Relaxed structures from a DFT study of Er on Si's site in SiC (P63mc)

They can include metastable forms and reference structures, such as a clean host or a free molecule. Learned potentials proposed many of the starting structures, and made any amorphous part.

A periodic cell (C48ErSi47, charge -1), relaxed in r2SCAN:
96
Lattice="0 0 10.0772 9.2335 5.3309 0 0 10.6619 0" pbc="T T T"
Si 3.079 5.331 0.008
Si 6.156 10.664 0.008
C 1.539 2.666 1.887
C 4.618 2.668 1.884
C 0 5.33 1.884
C 3.077 5.332 1.893
C 6.155 5.332 1.887
C 1.54 7.997 1.886
C 4.616 7.998 1.883
C 7.696 7.999 1.885
C 3.077 10.661 1.887
C 6.155 10.662 1.893
C 7.693 13.328 1.888
C -0.001 0 2.146
Si 3.076 1.776 2.515
Si 1.538 4.443 2.516
Si 4.615 4.442 2.515
Si 3.078 7.108 2.515
Si 6.156 7.109 2.515
Si 4.616 9.773 2.516
Si 7.693 9.776 2.516
Si 6.152 12.438 2.516
Si 9.232 12.44 2.515
Si 7.691 4.442 2.562
Si 9.232 7.11 2.561
Si 1.539 9.772 2.561
C 3.074 1.775 4.412
C 4.608 4.438 4.405
C 1.539 4.453 4.406
C 3.088 7.104 4.406
C 6.159 7.108 4.411
C 4.625 9.768 4.406
C 7.696 9.786 4.406
C 6.145 12.435 4.406
C 9.232 12.443 4.411
C -0.001 1.805 4.455
C 7.67 4.429 4.456
C 1.561 9.759 4.456
Si 1.541 2.683 5.04
Si 4.612 2.664 5.037
Si 0.002 5.337 5.038
Si 3.078 5.332 5.035
Si 6.14 5.326 5.04
Si 1.553 7.986 5.04
Si 4.622 7.995 5.038
Si 7.693 8.016 5.04
Si 3.093 10.655 5.04
Si 6.156 10.663 5.034
Si 7.68 13.318 5.04
Si -0.001 0.001 5.055
C 1.546 2.691 6.91
C 4.614 2.664 6.926
C 0 5.335 6.926
C 3.078 5.33 6.919
C 6.129 5.326 6.908
C 1.556 7.977 6.909
C 4.619 7.996 6.926
C 7.687 8.023 6.908
C 3.102 10.656 6.909
C 6.155 10.664 6.919
C 7.676 13.309 6.909
C 9.232 5.331 6.982
Si 1.593 0.92 7.538
Si 7.639 6.254 7.537
Si 0.001 8.822 7.537
Si 0.001 3.554 7.552
Si 3.084 3.561 7.566
Si 6.157 3.556 7.552
Si 1.544 6.212 7.566
Si 4.608 6.221 7.566
Si 3.077 8.885 7.552
Si 6.151 8.894 7.565
Si 7.692 11.543 7.566
Si 4.625 11.553 7.566
C 1.808 1.044 9.343
C 7.422 6.381 9.34
C 0.003 8.573 9.342
C 0 3.544 9.448
C 6.17 3.563 9.448
C 3.069 8.891 9.448
C 3.116 3.592 9.458
C 1.558 6.167 9.458
C 4.565 6.232 9.458
C 6.12 8.93 9.457
C 7.68 11.501 9.457
C 4.67 11.565 9.458
Er 9.229 5.331 10.004
Si 1.583 2.696 10.062
Si 4.628 2.673 10.071
Si 0 5.321 10.071
Si 6.105 5.355 10.062
Si 1.547 7.941 10.062
Si 4.607 8.003 10.07
Si 7.649 8.033 10.061
Si 3.128 10.686 10.062
Si 7.69 13.274 10.063

A periodic cell (C48ErSi47, charge +1, atomic moments summing to 1.5 μB), relaxed in r2SCAN:
96
Lattice="0 0 10.0772 9.2335 5.3309 0 0 10.6619 0" pbc="T T T"
Si 1.576 2.741 0.026
Si 4.627 2.673 0.007
Si 3.081 5.334 0.017
Si 6.083 5.334 0.02
Si 1.579 7.932 0.022
Si 4.609 8 0.004
Si 7.658 8.062 0.02
Si 3.162 10.655 0.026
Si 6.158 10.662 0.017
Si 9.232 10.653 0.005
Si 7.659 13.263 0.02
C 1.537 2.666 1.9
C 4.617 2.667 1.887
C -0.001 5.33 1.886
C 3.076 5.331 1.893
C 6.153 5.331 1.898
C 1.541 7.995 1.898
C 4.615 7.998 1.886
C 7.694 8.001 1.898
C 3.077 10.661 1.9
C 6.154 10.663 1.893
C 7.693 13.326 1.898
C 9.232 5.331 2.044
Si 3.08 1.779 2.524
Si 1.536 4.448 2.526
Si 4.612 4.44 2.526
Si 3.082 7.106 2.526
Si 6.151 7.11 2.524
Si 4.619 9.77 2.527
Si 7.693 9.779 2.526
Si 6.149 12.438 2.526
Si 9.232 12.435 2.524
Si 7.7 4.447 2.551
Si 9.229 7.098 2.551
Si 1.526 9.777 2.552
C 3.074 1.776 4.415
C 4.609 4.438 4.411
C 1.536 4.452 4.411
C 3.085 7.106 4.411
C 6.157 7.107 4.415
C 4.622 9.768 4.411
C 7.695 9.783 4.411
C 6.146 12.437 4.411
C 9.232 12.442 4.415
C 7.681 4.436 4.452
C 9.232 7.122 4.451
C 1.549 9.767 4.451
Si 1.54 2.681 5.029
Si 4.612 2.665 5.036
Si -0.001 5.336 5.037
Si 3.077 5.332 5.031
Si 6.141 5.327 5.033
Si 1.55 7.988 5.031
Si 4.62 7.995 5.037
Si 7.692 8.011 5.032
Si 3.091 10.656 5.028
Si 6.155 10.663 5.031
Si 7.682 13.319 5.032
Si -0.001 0 5.057
C 1.546 2.696 6.909
C 4.615 2.666 6.926
C -0.001 5.333 6.927
C 3.077 5.332 6.915
C 6.127 5.324 6.912
C 1.559 7.977 6.91
C 4.618 7.997 6.928
C 7.687 8.025 6.911
C 3.106 10.655 6.908
C 6.154 10.663 6.915
C 7.673 13.307 6.911
C 9.232 5.331 7.032
Si 1.613 0.933 7.493
Si 6.152 3.553 7.549
Si 7.616 6.264 7.515
Si 3.081 8.883 7.548
Si 9.232 8.89 7.548
Si 9.232 14.127 7.512
Si 3.089 3.568 7.551
Si 1.544 6.206 7.553
Si 4.599 6.223 7.555
Si 6.146 8.898 7.554
Si 7.688 11.535 7.554
Si 4.633 11.554 7.55
C 1.878 1.084 9.341
C 3.111 3.584 9.448
C 1.55 6.178 9.448
C 7.392 6.399 9.355
C 0.005 8.527 9.352
C 6.124 8.919 9.448
C 4.655 11.566 9.447
C -0.001 3.542 9.451
C 6.17 3.563 9.45
C 4.567 6.232 9.45
C 3.067 8.891 9.45
C 7.68 11.502 9.45
Er 0.013 10.666 9.871

A periodic cell (C48ErSi47, atomic moments summing to 0.8 μB), relaxed in r2SCAN:
96
Lattice="0 0 10.0772 9.2335 5.3309 0 0 10.6619 0" pbc="T T T"
Si 1.574 2.68 0.001
Si 4.626 2.672 0.004
Si 0.009 5.324 0.001
Si 3.083 5.318 0.016
Si 6.081 5.346 0.013
Si 1.592 7.931 0.009
Si 4.613 8.01 0.001
Si 7.661 8.082 0.01
Si 3.108 10.685 0.001
Si 6.147 10.677 0.016
Si 7.678 13.259 0.011
C 1.543 2.67 1.895
C 4.622 2.669 1.889
C 0.005 5.335 1.887
C 3.082 5.332 1.896
C 6.158 5.334 1.897
C 1.549 7.999 1.896
C 4.622 8 1.886
C 7.7 8.006 1.895
C 3.083 10.664 1.895
C 6.158 10.667 1.896
C 7.698 13.33 1.897
C 0.003 0.003 2.072
Si 0.006 1.773 2.549
Si 3.078 1.778 2.522
Si 1.54 4.444 2.522
Si 4.615 4.44 2.524
Si 0.007 7.11 2.521
Si 3.087 7.108 2.523
Si 6.159 7.114 2.52
Si 1.538 9.783 2.549
Si 4.618 9.776 2.522
Si 7.698 9.784 2.523
Si 6.153 12.441 2.524
Si 7.703 4.448 2.559
C 3.077 1.778 4.417
C 4.611 4.439 4.411
C 1.539 4.453 4.412
C 0.004 7.115 4.414
C 3.092 7.106 4.41
C 6.162 7.11 4.413
C 4.625 9.771 4.411
C 7.698 9.79 4.41
C 6.149 12.439 4.411
C 0.002 1.798 4.451
C 7.678 4.435 4.453
C 1.556 9.768 4.451
Si 1.544 2.681 5.042
Si 4.614 2.665 5.042
Si 0.004 5.339 5.039
Si 3.079 5.332 5.036
Si 6.142 5.328 5.033
Si 1.556 7.991 5.032
Si 4.624 7.998 5.039
Si 7.697 8.017 5.03
Si 3.092 10.66 5.042
Si 6.156 10.665 5.036
Si 7.685 13.32 5.035
Si 0 0.002 5.058
C 1.545 2.685 6.917
C 4.617 2.667 6.931
C 0.002 5.335 6.929
C 3.079 5.329 6.92
C 6.127 5.327 6.909
C 1.566 7.978 6.906
C 4.621 7.998 6.929
C 7.69 8.033 6.904
C 3.096 10.66 6.917
C 6.153 10.666 6.92
C 7.677 13.308 6.911
C 9.225 5.329 7.009
Si 7.626 6.268 7.508
Si 0.007 8.806 7.515
Si 1.594 0.922 7.557
Si 0.006 3.558 7.554
Si 3.084 3.56 7.566
Si 6.157 3.556 7.551
Si 1.548 6.21 7.56
Si 4.604 6.224 7.559
Si 3.083 8.89 7.556
Si 6.151 8.9 7.56
Si 7.691 11.539 7.559
Si 4.624 11.555 7.566
C 7.358 6.446 9.332
C 0.03 8.503 9.338
C 1.742 1.005 9.381
C 0.007 3.551 9.452
C 3.11 3.578 9.459
C 6.183 3.57 9.452
C 1.567 6.171 9.453
C 4.566 6.236 9.452
C 3.08 8.894 9.452
C 6.125 8.938 9.453
C 7.685 11.5 9.453
C 4.653 11.568 9.459
Er 9.12 5.281 9.916

A periodic cell (C48ErSi47, charge -1), relaxed in r2SCAN:
96
Lattice="0 0 10.0772 9.2335 5.3309 0 0 10.6619 0" pbc="T T T"
Si 4.629 2.677 0.001
Si -0.001 5.322 0.004
Si 3.094 5.336 0.001
Si 6.164 5.336 0.004
Si 1.535 7.979 0.001
Si 4.603 8.009 0.001
Si 3.07 10.666 0.004
Si 6.138 10.668 0.002
Si 7.697 13.31 0.001
C 1.779 2.804 1.789
C 7.442 8.142 1.785
C 0.001 10.373 1.786
C 6.17 5.34 1.892
C 3.115 5.363 1.886
C 1.552 7.943 1.887
C 4.565 8.009 1.887
C 9.232 10.648 1.891
C 3.065 10.667 1.89
C 6.117 10.701 1.887
C 4.663 13.344 1.887
C 7.681 13.276 1.887
Si 3.119 1.806 2.501
Si 1.585 4.464 2.502
Si 4.629 4.451 2.513
Si 3.076 7.105 2.515
Si 6.106 7.138 2.502
Er 9.225 7.104 2.503
Si 1.536 9.716 2.501
Si 4.601 9.78 2.511
Si 7.643 9.8 2.501
Si 6.152 12.44 2.515
Si 9.23 12.422 2.512
Si 7.696 15.048 2.502
C 3.077 1.783 4.41
C 1.544 4.439 4.41
C 4.62 4.445 4.409
C 3.077 7.107 4.407
C 6.155 7.114 4.411
C 1.534 9.769 4.409
C 4.613 9.775 4.408
C 7.688 9.771 4.409
C 6.154 12.439 4.407
C 9.232 12.435 4.409
C 7.7 15.1 4.411
C -0.001 1.776 4.693
Si 4.62 2.667 5.031
Si 0 5.324 5.026
Si 3.081 5.333 5.031
Si 6.162 5.334 5.027
Si 1.54 7.992 5.03
Si 4.613 7.998 5.03
Si 3.072 10.665 5.026
Si 6.153 10.665 5.03
Si 7.694 13.323 5.031
Si 1.546 2.669 5.09
Si 7.688 8.001 5.089
Si 0.001 10.653 5.09
C 0 5.326 6.92
C 3.087 5.339 6.915
C 6.16 5.334 6.92
C 1.541 7.985 6.914
C 4.606 8 6.915
C 3.075 10.664 6.919
C 6.147 10.669 6.915
C 4.628 13.331 6.915
C 7.692 13.316 6.915
C 1.569 2.682 6.972
C 7.666 8.014 6.972
C 0.001 10.628 6.972
Si 1.54 0.889 7.569
Si 0.002 3.553 7.569
Si 3.107 3.571 7.557
Si 1.543 6.212 7.553
Si 4.623 6.227 7.553
Si 7.697 6.22 7.569
Si 0.001 8.852 7.556
Si 3.07 8.886 7.553
Si 6.129 8.901 7.555
Si 7.692 11.542 7.552
Si 4.612 11.557 7.553
Si 6.165 14.217 7.553
C 3.12 3.579 9.421
C 1.545 6.207 9.448
C 4.627 6.232 9.448
C 0.001 8.836 9.42
C 3.064 8.887 9.448
C 6.113 8.911 9.419
C 7.69 11.537 9.448
C 4.609 11.562 9.449
C 6.17 14.218 9.448
C 1.537 0.89 9.46
C 0.002 3.552 9.46
C 7.7 6.222 9.462
Si 1.585 2.692 10.054
Si 7.647 8.026 10.051
Si 0.001 10.607 10.052

A periodic cell (C48ErSi47, charge +1, atomic moments summing to 1.5 μB), relaxed in r2SCAN:
96
Lattice="0 0 10.0772 9.2335 5.3309 0 0 10.6619 0" pbc="T T T"
C 1.666 2.739 1.833
C 7.415 8.176 1.762
C 0.015 10.319 1.756
C 4.638 2.677 1.881
C 0.004 5.327 1.886
C 3.097 5.344 1.881
C 6.17 5.339 1.889
C 1.55 7.952 1.876
C 4.566 8.013 1.875
C 3.076 10.668 1.884
C 6.122 10.694 1.877
C 7.683 13.274 1.875
Si 3.093 1.799 2.506
Si 1.564 4.444 2.507
Si 4.619 4.445 2.517
Si 0.002 7.095 2.514
Si 3.076 7.092 2.52
Si 6.083 7.122 2.51
Si 1.58 9.716 2.512
Si 4.607 9.783 2.514
Si 7.665 9.837 2.512
Si 6.14 12.444 2.52
Si 7.669 15.031 2.51
Er 9.102 7.026 2.579
C 3.087 1.784 4.41
C 1.549 4.448 4.411
C 4.625 4.449 4.408
C 0.004 7.109 4.405
C 3.084 7.109 4.406
C 6.163 7.117 4.407
C 1.545 9.773 4.408
C 4.62 9.778 4.406
C 7.696 9.782 4.409
C 6.157 12.445 4.405
C 7.705 15.109 4.407
C 0.011 1.786 4.781
Si 4.626 2.674 5.036
Si 0.011 5.335 5.034
Si 3.089 5.338 5.036
Si 6.16 5.334 5.035
Si 1.546 7.989 5.031
Si 4.613 8.005 5.032
Si 3.086 10.67 5.033
Si 6.153 10.673 5.032
Si 7.699 13.32 5.031
Si 1.593 2.697 5.088
Si 7.66 8.033 5.098
Si 0.013 10.615 5.1
C 4.627 2.672 6.918
C 0.005 5.332 6.919
C 3.088 5.338 6.918
C 6.164 5.336 6.921
C 1.547 7.99 6.913
C 4.611 8 6.914
C 3.082 10.666 6.919
C 6.153 10.673 6.913
C 7.693 13.321 6.912
C 1.565 2.68 6.97
C 7.68 8.014 6.977
C 0.007 10.641 6.976
Si 0.003 8.848 7.546
Si 3.075 8.889 7.549
Si 6.127 8.907 7.548
Si 7.697 11.546 7.549
Si 0.012 3.566 7.565
Si 3.109 3.572 7.564
Si 1.548 6.216 7.551
Si 4.622 6.226 7.551
Si 7.694 6.22 7.564
Si 1.556 11.554 7.565
Si 4.618 11.56 7.552
Si 6.164 14.218 7.551
C 3.102 3.567 9.436
C 1.548 6.211 9.445
C 4.627 6.227 9.447
C 0.002 8.837 9.419
C 3.07 8.889 9.443
C 6.118 8.909 9.422
C 7.695 11.54 9.442
C 4.614 11.562 9.445
C 6.167 14.22 9.447
C 0.006 3.559 9.453
C 7.702 6.224 9.459
C 1.546 11.553 9.453
Si 7.667 8.028 10.013
Si 0.013 10.62 10.009
Si 1.565 2.68 10.071
Si 4.625 2.674 10.073
Si 0.005 5.332 10.075
Si 3.09 5.333 10.073
Si 6.16 5.333 10.072
Si 1.546 7.981 10.067
Si 4.603 8.002 10.066
Si 3.081 10.665 10.074
Si 6.146 10.675 10.068
Si 7.692 13.31 10.065

A periodic cell (C48ErSi47, atomic moments summing to 0.8 μB), relaxed in r2SCAN:
96
Lattice="0 0 10.0772 9.2335 5.3309 0 0 10.6619 0" pbc="T T T"
Si 0.003 5.328 0.001
Si 6.163 5.333 0.001
Si 3.077 10.664 0.004
C 7.322 8.231 1.741
C 1.732 2.772 1.814
C 0.023 10.372 1.802
C 0.005 5.318 1.889
C 6.182 5.34 1.893
C 3.115 5.351 1.886
C 1.557 7.948 1.886
C 4.559 8.015 1.879
C 3.07 10.666 1.889
C 6.112 10.703 1.881
C 4.654 13.34 1.885
C 7.686 13.277 1.884
Er 9.098 7.124 2.44
Si 3.104 1.802 2.51
Si 1.586 4.448 2.51
Si 4.629 4.443 2.521
Si 0.007 7.092 2.518
Si 3.07 7.095 2.52
Si 6.056 7.115 2.527
Si 1.553 9.715 2.513
Si 4.595 9.787 2.519
Si 7.65 9.863 2.527
Si 6.149 12.45 2.52
Si 7.705 15.036 2.514
C 3.083 1.78 4.415
C 1.548 4.437 4.415
C 4.624 4.442 4.414
C 0.005 7.104 4.412
C 3.082 7.104 4.41
C 6.16 7.112 4.416
C 1.543 9.766 4.415
C 4.618 9.774 4.411
C 7.696 9.772 4.417
C 6.16 12.439 4.41
C 7.705 15.099 4.414
C 0.003 1.774 4.641
Si 0.012 5.328 5.035
Si 3.084 5.329 5.037
Si 6.165 5.326 5.035
Si 1.545 7.992 5.036
Si 4.613 8 5.036
Si 3.078 10.665 5.032
Si 6.154 10.666 5.036
Si 4.622 13.326 5.036
Si 7.7 13.321 5.037
Si 1.544 2.662 5.075
Si 7.703 7.996 5.09
Si 0.01 10.659 5.082
C 0.006 5.326 6.925
C 3.089 5.333 6.92
C 6.166 5.332 6.926
C 1.545 7.985 6.919
C 4.611 7.997 6.918
C 3.079 10.663 6.923
C 6.153 10.668 6.918
C 4.629 13.33 6.92
C 7.698 13.317 6.919
C 1.564 2.675 6.962
C 7.678 8.008 6.97
C 0.007 10.635 6.965
Si 6.135 8.899 7.542
Si 0.013 3.554 7.566
Si 3.102 3.563 7.556
Si 1.549 6.212 7.553
Si 4.624 6.222 7.551
Si 7.704 6.214 7.567
Si 0.006 8.858 7.553
Si 3.073 8.886 7.55
Si 7.698 11.544 7.551
Si 1.546 11.55 7.57
Si 4.616 11.557 7.551
Si 6.167 14.214 7.553
C 3.114 3.573 9.427
C 1.548 6.206 9.45
C 4.628 6.228 9.448
C 0.004 8.838 9.424
C 3.066 8.887 9.446
C 6.107 8.915 9.419
C 7.694 11.539 9.447
C 4.611 11.563 9.447
C 0.006 3.553 9.465
C 7.707 6.221 9.473
C 1.543 11.549 9.464
C 6.172 14.219 9.45
Si 7.648 8.034 9.99
Si 1.59 2.685 10.068
Si 4.63 2.677 10.076
Si 3.095 5.332 10.076
Si 1.542 7.976 10.075
Si 4.594 8.003 10.067
Si 0.018 10.599 10.052
Si 6.139 10.681 10.068
Si 7.698 13.31 10.074

A periodic cell (C92ErSi91, charge -1), relaxed in r2SCAN:
184
Lattice="1.5389 7.9964 10.0772 10.7724 7.9964 0 -9.2335 10.6619 0" pbc="T T T"
Si 0.001 5.328 0.005
Si 6.162 5.335 0
Si -3.091 5.358 0.006
Si 3.092 5.357 0.009
Si -4.626 8.005 0.002
Si -1.54 7.993 0.007
Si 1.528 7.996 0.008
Si 4.59 8.002 0.01
Si -3.053 10.652 0.009
Si 0.008 10.657 0.007
Si 3.078 10.658 0.008
Si 6.152 10.662 0.003
Si -4.608 13.334 0.003
Si -1.55 13.301 0.007
Si 1.542 13.316 0.001
Si 4.632 13.305 0.008
C 1.54 2.668 1.892
C -0.001 5.331 1.895
C 3.08 5.339 1.898
C -4.621 7.999 1.892
C -1.54 7.995 1.897
C 1.536 7.997 1.897
C 4.611 7.996 1.899
C 7.695 7.995 1.889
C -6.154 10.663 1.893
C -3.072 10.656 1.897
C 0.004 10.66 1.895
C 3.079 10.661 1.897
C 6.159 10.659 1.894
C 9.233 10.662 1.89
C -4.616 13.325 1.894
C -1.544 13.321 1.895
C 1.54 13.329 1.891
C 4.624 13.324 1.896
C 7.691 13.333 1.894
C -3.075 15.992 1.889
C -0.001 15.991 1.891
C 3.079 15.993 1.891
C 1.54 18.659 2.154
Si -1.543 4.44 2.521
Si 1.541 4.442 2.524
Si -3.084 7.109 2.523
Si 0.001 7.108 2.53
Si 3.073 7.112 2.535
Si 6.158 7.107 2.519
Si -4.618 9.775 2.527
Si -1.535 9.772 2.527
Si 1.54 9.771 2.53
Si 4.619 9.774 2.524
Si 7.699 9.769 2.524
Si -6.16 12.438 2.526
Si -3.079 12.434 2.526
Si 0.001 12.441 2.519
Si 3.079 12.443 2.519
Si 6.158 12.435 2.527
Si -4.614 15.103 2.518
Si -1.536 15.102 2.521
Si 1.539 15.11 2.523
Si 4.614 15.104 2.524
Si 10.773 9.776 2.567
Si 0 17.767 2.565
Si 3.08 17.77 2.567
C 1.54 4.446 4.418
C 0.001 7.109 4.426
C 3.074 7.111 4.43
C -4.612 9.774 4.423
C -1.537 9.772 4.417
C 1.54 9.772 4.426
C 4.617 9.775 4.416
C 7.695 9.769 4.423
C -6.158 12.438 4.426
C -3.077 12.434 4.42
C 0.002 12.447 4.409
C 3.077 12.447 4.41
C 6.154 12.435 4.421
C 9.224 12.438 4.413
C -4.61 15.1 4.409
C -1.54 15.1 4.417
C 1.539 15.11 4.422
C 4.617 15.102 4.419
C 7.686 15.102 4.412
C -3.077 17.765 4.411
C -0.022 17.755 4.457
C 3.103 17.757 4.46
C 1.539 20.463 4.46
Si -0.009 5.325 5.034
Si -1.548 7.992 5.034
Si 4.625 7.993 5.033
Si -3.073 10.659 5.046
Si 0 10.673 5.032
Si 3.079 10.673 5.033
Si 6.156 10.658 5.047
Si -4.615 13.325 5.043
Si -1.539 13.327 5.041
Si 1.539 13.334 5.041
Si 4.617 13.329 5.042
Si 7.69 13.327 5.043
Si -6.147 15.988 5.033
Si -3.076 15.99 5.04
Si 6.153 15.993 5.044
Si 1.539 18.658 5.035
Si 1.537 7.997 5.079
Si 9.229 10.666 5.056
Si -0.006 15.988 5.056
Si 3.083 15.989 5.056
Si -1.545 18.653 5.055
Si 4.625 18.657 5.058
Si 3.08 21.333 5.059
C -3.074 10.66 6.935
C -0.002 10.686 6.904
C 3.081 10.687 6.905
C 6.154 10.661 6.937
C -4.611 13.322 6.93
C -1.54 13.333 6.928
C 1.54 13.333 6.931
C 4.618 13.334 6.93
C 7.689 13.325 6.931
C 10.754 13.31 6.906
C -6.137 15.978 6.906
C -3.074 15.993 6.929
C 0.001 15.988 6.941
C 3.074 15.99 6.941
C 6.147 15.996 6.93
C 9.212 15.983 6.905
C -4.596 18.652 6.906
C -1.537 18.657 6.939
C 1.543 18.658 6.934
C 4.623 18.661 6.944
C -0.008 21.318 6.94
C 3.084 21.326 6.945
C 1.538 7.996 6.994
Si -0.06 8.921 7.545
Si 3.137 8.922 7.546
Si -7.695 16.81 7.546
Si 7.693 11.549 7.568
Si -1.54 11.56 7.566
Si 1.539 11.553 7.553
Si 4.619 11.561 7.566
Si -3.078 14.219 7.562
Si 0 14.215 7.566
Si 3.079 14.216 7.567
Si 6.155 14.222 7.563
Si 9.233 14.214 7.553
Si -4.617 16.884 7.553
Si -1.538 16.88 7.566
Si 1.537 16.883 7.566
Si 4.61 16.881 7.568
Si 7.687 16.878 7.566
Si -3.069 19.544 7.57
Si 0.003 19.539 7.567
Si 3.08 19.545 7.568
Si 6.162 19.544 7.569
Si 1.532 22.202 7.57
Si 4.627 22.206 7.57
C 3.354 9.047 9.347
C 10.497 17.042 9.345
C 3.077 24.56 9.348
C 9.241 14.218 9.45
C 1.539 11.548 9.45
C -1.57 11.607 9.46
C 4.648 11.607 9.461
C -3.085 14.231 9.457
C 0.002 14.217 9.46
C 3.078 14.219 9.462
C 6.162 14.232 9.458
C -4.623 16.89 9.45
C -1.539 16.874 9.46
C 1.533 16.879 9.462
C 4.596 16.88 9.461
C 7.635 16.882 9.461
C -3.014 19.548 9.464
C 0.011 19.527 9.462
C 3.083 19.537 9.461
C 6.159 19.534 9.46
C -1.534 22.214 9.46
C 1.511 22.156 9.462
C 4.651 22.159 9.462
Er 1.54 7.999 10.007
Si -0.046 10.698 10.065
Si 3.125 10.699 10.067
Si 9.183 16.015 10.064
Si -4.563 18.685 10.068
Si 1.533 23.929 10.066
Si 4.623 23.933 10.067

A periodic cell (C92ErSi91, charge +1, atomic moments summing to 1.5 μB), relaxed in r2SCAN:
184
Lattice="1.5389 7.9964 10.0772 10.7724 7.9964 0 -9.2335 10.6619 0" pbc="T T T"
Si -1.581 2.737 0.021
Si 1.577 2.746 0.025
Si -0.001 5.342 0.011
Si 6.147 5.329 0.008
Si -3.085 5.362 0.011
Si 3.084 5.363 0.014
Si -4.613 7.997 0.01
Si -1.538 7.996 0.008
Si 1.528 7.999 0.009
Si 4.586 7.998 0.014
Si 7.614 7.993 0.021
Si -3.048 10.647 0.013
Si -6.068 10.657 0.027
Si 0.007 10.656 0.01
Si 3.076 10.658 0.007
Si 6.148 10.667 0.007
Si -4.604 13.334 0.009
Si -1.557 13.302 0.012
Si 1.54 13.309 0.006
Si 4.638 13.306 0.012
Si -0.044 15.924 0.025
Si 3.118 15.921 0.024
C 1.541 2.667 1.899
C 0 5.332 1.899
C 3.077 5.336 1.901
C -4.616 7.997 1.895
C -1.537 7.996 1.898
C 1.537 7.996 1.899
C 4.61 7.996 1.9
C 7.69 7.995 1.897
C -6.151 10.661 1.901
C -3.074 10.658 1.897
C 0.002 10.659 1.9
C 3.078 10.661 1.897
C 6.158 10.664 1.893
C 9.231 10.665 1.898
C -4.616 13.328 1.893
C -1.543 13.323 1.896
C 1.539 13.324 1.89
C 4.623 13.325 1.896
C 7.695 13.333 1.894
C -3.079 15.992 1.892
C -0.003 15.986 1.9
C 3.08 15.986 1.9
C 1.539 18.656 2.046
Si -1.542 4.446 2.529
Si 1.539 4.444 2.532
Si -3.079 7.109 2.527
Si 0.002 7.11 2.531
Si 3.072 7.112 2.534
Si 6.152 7.104 2.527
Si -4.611 9.77 2.534
Si -1.538 9.773 2.528
Si 1.541 9.771 2.528
Si 4.619 9.776 2.523
Si 7.691 9.773 2.529
Si -6.152 12.439 2.53
Si -3.078 12.435 2.528
Si 0 12.439 2.523
Si 3.08 12.441 2.521
Si 6.159 12.44 2.528
Si -4.616 15.104 2.524
Si -1.544 15.1 2.531
Si 1.538 15.098 2.529
Si 4.621 15.101 2.532
Si 0.004 17.77 2.55
Si 10.771 9.766 2.552
Si 3.073 17.769 2.552
C 1.54 4.442 4.42
C 0.003 7.109 4.434
C 3.074 7.11 4.435
C -4.613 9.773 4.423
C -1.537 9.773 4.42
C 1.54 9.771 4.432
C 4.619 9.775 4.416
C 7.694 9.77 4.422
C -6.157 12.437 4.423
C -3.078 12.436 4.42
C -0.001 12.445 4.414
C 3.077 12.446 4.412
C 6.156 12.437 4.421
C 9.226 12.437 4.417
C -4.614 15.1 4.414
C -1.542 15.102 4.421
C 1.538 15.106 4.422
C 4.617 15.103 4.421
C 7.69 15.103 4.417
C -3.077 17.766 4.414
C -0.015 17.759 4.441
C 3.095 17.759 4.443
C 1.538 20.452 4.444
Si -0.009 5.323 5.028
Si -1.549 7.994 5.028
Si 4.627 7.995 5.024
Si -3.077 10.661 5.044
Si -0.001 10.673 5.027
Si 3.081 10.675 5.023
Si 6.158 10.662 5.042
Si -4.616 13.323 5.042
Si -1.541 13.329 5.041
Si 1.538 13.332 5.04
Si 4.617 13.33 5.04
Si 7.691 13.327 5.042
Si -6.148 15.986 5.028
Si -3.077 15.99 5.04
Si 6.152 15.993 5.043
Si -1.539 18.653 5.048
Si 1.54 18.655 5.036
Si 1.539 7.997 5.064
Si 9.23 10.662 5.05
Si -0.004 15.989 5.051
Si 3.079 15.989 5.053
Si 4.62 18.654 5.053
Si 3.077 21.324 5.053
C -3.077 10.662 6.933
C -0.005 10.691 6.91
C 3.084 10.693 6.907
C 6.157 10.662 6.934
C -4.609 13.321 6.929
C -1.54 13.336 6.929
C 1.539 13.332 6.932
C 4.617 13.337 6.928
C 7.69 13.327 6.933
C 10.75 13.307 6.909
C -6.132 15.972 6.91
C -3.075 15.992 6.929
C 0 15.99 6.937
C 3.075 15.99 6.939
C 6.146 15.993 6.929
C 9.206 15.983 6.911
C -4.587 18.649 6.906
C -1.533 18.654 6.933
C 1.541 18.654 6.932
C 4.62 18.657 6.939
C -0.008 21.317 6.936
C 3.081 21.321 6.941
C 1.542 7.996 7.029
Si -0.079 8.93 7.514
Si 3.159 8.931 7.502
Si -7.694 16.787 7.514
Si -1.551 11.568 7.56
Si 1.539 11.562 7.552
Si 4.629 11.57 7.557
Si 7.696 11.55 7.566
Si -3.078 14.218 7.562
Si -0.001 14.219 7.565
Si 3.077 14.219 7.566
Si 6.153 14.222 7.562
Si 9.226 14.21 7.554
Si -4.608 16.877 7.552
Si -1.535 16.878 7.564
Si 1.537 16.879 7.565
Si 4.609 16.881 7.566
Si 7.673 16.883 7.56
Si -3.056 19.548 7.56
Si 0.005 19.539 7.563
Si 3.078 19.539 7.565
Si 6.155 19.543 7.566
Si 1.531 22.191 7.562
Si 4.627 22.191 7.563
C 3.409 9.077 9.346
C 10.457 17.062 9.353
C 3.077 24.514 9.354
C 1.538 11.548 9.454
C -1.57 11.601 9.454
C 4.65 11.598 9.454
C -3.082 14.227 9.456
C 0.002 14.218 9.46
C 3.076 14.219 9.462
C 6.159 14.228 9.458
C 9.235 14.216 9.454
C -4.623 16.886 9.453
C -1.54 16.876 9.46
C 1.534 16.881 9.462
C 4.6 16.881 9.462
C 7.64 16.887 9.455
C 0.01 19.534 9.459
C 3.08 19.536 9.46
C 6.156 19.539 9.459
C -3.02 19.55 9.456
C -1.535 22.215 9.459
C 1.517 22.161 9.456
C 4.642 22.159 9.456
Er 1.551 8.004 9.875
